Relaxed surfaces of Ti7C6 (R-3)

Miller indices refer to the conventional cell with roughly a = 8.0 Å, c = 7.5 Å. A slab's termination, or an adsorbate's site, needn't be the most stable one. Unless it was free, the lattice is the bulk crystal's, which may come from another functional.

A (12-32) slab (30 C and 35 Ti atoms), relaxed in PBEsol:
65
Lattice="6.8057 0 0 1.3363 9.5093 0 0 0 23.4923" pbc="T T F"
C 2.074 0.698 7.426
C 6.129 2.037 7.385
C 0.685 4.752 7.415
C 4.771 6.092 7.407
Ti 6.781 6.816 7.449
C 2.018 7.451 7.439
C 6.117 8.823 7.426
Ti 4.146 1.236 7.512
Ti 1.249 2.653 7.502
Ti 2.659 5.556 7.535
Ti 4.093 8.132 7.548
Ti 5.55 4.131 7.552
Ti 1.346 9.469 7.558
Ti 2.057 0.698 9.513
C 4.09 1.34 9.586
Ti 6.141 2.016 9.613
C 1.377 2.709 9.572
C 5.468 4.094 9.584
Ti 0.743 4.672 9.599
C 2.719 5.428 9.572
Ti 4.686 6.064 9.588
Ti 2.118 7.515 9.645
C 4.09 8.136 9.604
Ti 6.076 8.893 9.638
C 1.353 9.475 9.599
Ti 3.405 3.355 9.68
C 3.416 3.36 11.735
Ti 5.463 4.094 11.654
Ti 2.735 5.421 11.746
C 4.785 6.108 11.739
Ti 4.146 8.057 11.74
C 6.129 8.814 11.741
Ti 8.085 9.449 11.728
Ti 4.19 1.392 11.764
C 6.147 2.027 11.751
Ti 1.324 2.784 11.752
C 0.684 4.733 11.753
Ti 6.812 6.748 11.838
C 2.053 7.481 11.757
Ti 3.352 3.326 13.848
Ti 2.064 7.486 13.812
C 4.116 1.366 13.893
Ti 6.199 1.949 13.854
C 1.38 2.705 13.888
Ti 0.783 4.777 13.904
C 2.751 5.413 13.921
Ti 4.726 6.169 13.893
C 6.807 6.747 13.908
C 4.092 8.132 13.92
Ti 6.134 8.825 13.879
C 1.38 9.501 13.906
Ti 2.076 0.634 13.979
Ti 4.124 1.372 15.934
Ti 1.377 2.709 15.944
Ti 6.726 6.71 15.94
Ti 6.793 0.096 15.981
Ti 5.494 4.025 16.043
Ti 2.811 5.285 15.958
Ti 4.221 8.188 15.99
C 2.06 0.634 16.066
C 6.158 2.018 16.066
C 3.452 3.39 16.054
C 0.699 4.749 16.086
C 4.784 6.089 16.077
C 6.146 8.804 16.107

A (02-21) slab (24 C and 28 Ti atoms), relaxed in PBEsol:
52
Lattice="6.8057 0 0 -2.0666 6.4844 0 0 0 26.773" pbc="T T F"
Ti 3.556 4.845 7.435
C -1.427 5.448 7.589
C 4.765 0.071 7.928
Ti 0.544 6.053 7.891
Ti -0.01 0.789 8.294
C 2.029 1.366 8.427
Ti 4.11 1.924 8.763
C -0.672 2.608 8.877
Ti 1.342 3.182 9.207
C 3.414 3.933 9.245
Ti -1.305 4.454 9.488
C 0.65 5.2 9.736
Ti 2.614 5.797 9.99
Ti 2.123 0.672 10.543
C 4.092 1.273 10.699
Ti 6.071 1.991 10.983
C 1.359 2.543 11.133
Ti 3.407 3.27 11.285
C 5.418 3.844 11.576
Ti 0.67 4.483 11.81
C 2.72 5.133 12.019
Ti 4.742 5.707 12.329
C -0.014 6.42 12.499
Ti 4.145 0.494 12.681
C 6.136 1.204 12.926
Ti 1.283 1.813 13.129
Ti 5.523 3.161 13.644
C 0.67 3.77 13.847
Ti 2.661 4.48 14.092
C 4.753 5.038 14.274
Ti -0.002 5.751 14.444
C 2.019 6.326 14.754
Ti 6.136 0.491 14.963
C 1.388 1.13 15.197
Ti 3.398 1.704 15.488
C 5.447 2.431 15.64
Ti 0.735 2.983 15.79
C 2.714 3.701 16.074
Ti 4.683 4.302 16.23
Ti 2.125 5.662 16.783
C 4.09 6.258 17.037
Ti 1.305 0.52 17.285
C 3.392 1.041 17.528
Ti 5.464 1.792 17.566
C 0.672 2.366 17.896
Ti 2.696 3.05 18.01
C 4.777 3.608 18.346
Ti 0.01 4.185 18.479
C 2.041 4.903 18.845
Ti 4.195 5.406 18.882
C -0.64 6.011 19.184
Ti 3.25 0.129 19.338
